Relaxed surfaces of HTeO3 (Pna21)

Miller indices refer to the conventional cell with roughly a = 12.1 Å, b = 8.0 Å, c = 4.7 Å. A slab's termination, or an adsorbate's site, needn't be the most stable one. Unless it was free, the lattice is the bulk crystal's, which may come from another functional.

A (100) slab (8 H, 24 O and 8 Te atoms), relaxed in r2SCAN+D4:
40
Lattice="4.741 0 0 0 8.0327 0 0 0 26.308" pbc="T T F"
H 1.418 3.18 7.157
O 1.545 4.117 7.349
H 0.031 4.953 7.545
O 3.903 5.392 7.688
O 3.681 2.694 8.364
Te 2.82 4.309 8.796
O 1.831 5.89 9.252
Te 4.509 1.109 9.423
O 2.812 0.35 9.529
O 1.573 3.276 9.942
O 3.925 4.734 10.354
O 0.449 7.676 10.725
Te 2.151 6.888 10.872
O 4.233 2.108 11.047
Te 0.444 3.734 11.453
O 1.315 5.321 11.93
O 1.513 2.653 12.635
H 2.384 3.087 12.789
O 3.927 3.949 12.93
H 3.823 4.905 13.144
H 1.453 0.889 13.164
O 1.556 7.965 13.378
H 0.013 7.103 13.519
O 3.883 6.67 13.673
O 3.686 1.304 14.378
Te 2.814 7.75 14.855
O 1.862 6.124 15.261
Te 4.521 2.872 15.436
O 2.82 3.66 15.583
O 1.555 0.718 15.954
O 3.943 7.292 16.366
O 0.441 4.367 16.779
Te 2.139 5.125 16.885
O 4.202 1.874 17.056
Te 0.449 0.293 17.512
O 1.31 6.71 17.944
O 1.533 1.375 18.62
H 2.401 0.936 18.763
O 3.915 0.1 18.959
H 3.788 7.196 19.151

A (100) slab (8 H, 24 O and 8 Te atoms), relaxed in r2SCAN+D4 with the first 15 atoms held:
40
Lattice="4.741 0 0 0 8.0327 0 0 0 26.1937" pbc="T T F"
O 0.457 7.665 10.952
Te 2.161 6.902 11.089
O 4.222 2.129 11.286
Te 0.431 3.743 11.693
O 1.322 5.321 12.142
O 1.504 2.669 12.878
H 2.37 3.11 13.036
O 3.913 3.981 13.157
H 1.452 0.923 13.384
H 3.822 4.939 13.377
O 1.542 7.998 13.603
H 4.74 7.126 13.724
O 3.874 6.685 13.882
O 3.692 1.304 14.618
Te 2.801 7.759 15.068
H 1.682 3.163 7.219
O 1.611 4.061 7.57
H 0.073 4.824 7.733
O 4.71 0.128 7.892
O 3.985 5.325 7.915
H 4.5 7.207 8.001
O 3.722 2.65 8.557
Te 2.845 4.285 9.042
O 1.898 5.908 9.439
Te 4.487 1.082 9.594
O 2.762 0.409 9.849
O 1.596 3.293 10.174
O 3.957 4.755 10.561
O 1.833 6.139 15.463
Te 4.545 2.894 15.648
O 2.838 3.681 15.76
O 1.567 0.726 16.233
O 3.922 7.264 16.556
O 0.459 4.403 16.975
Te 2.17 5.141 17.081
O 4.271 1.954 17.3
Te 0.463 0.28 17.755
O 1.436 6.688 18.183
O 1.616 1.332 18.972
H 2.148 0.693 19.468
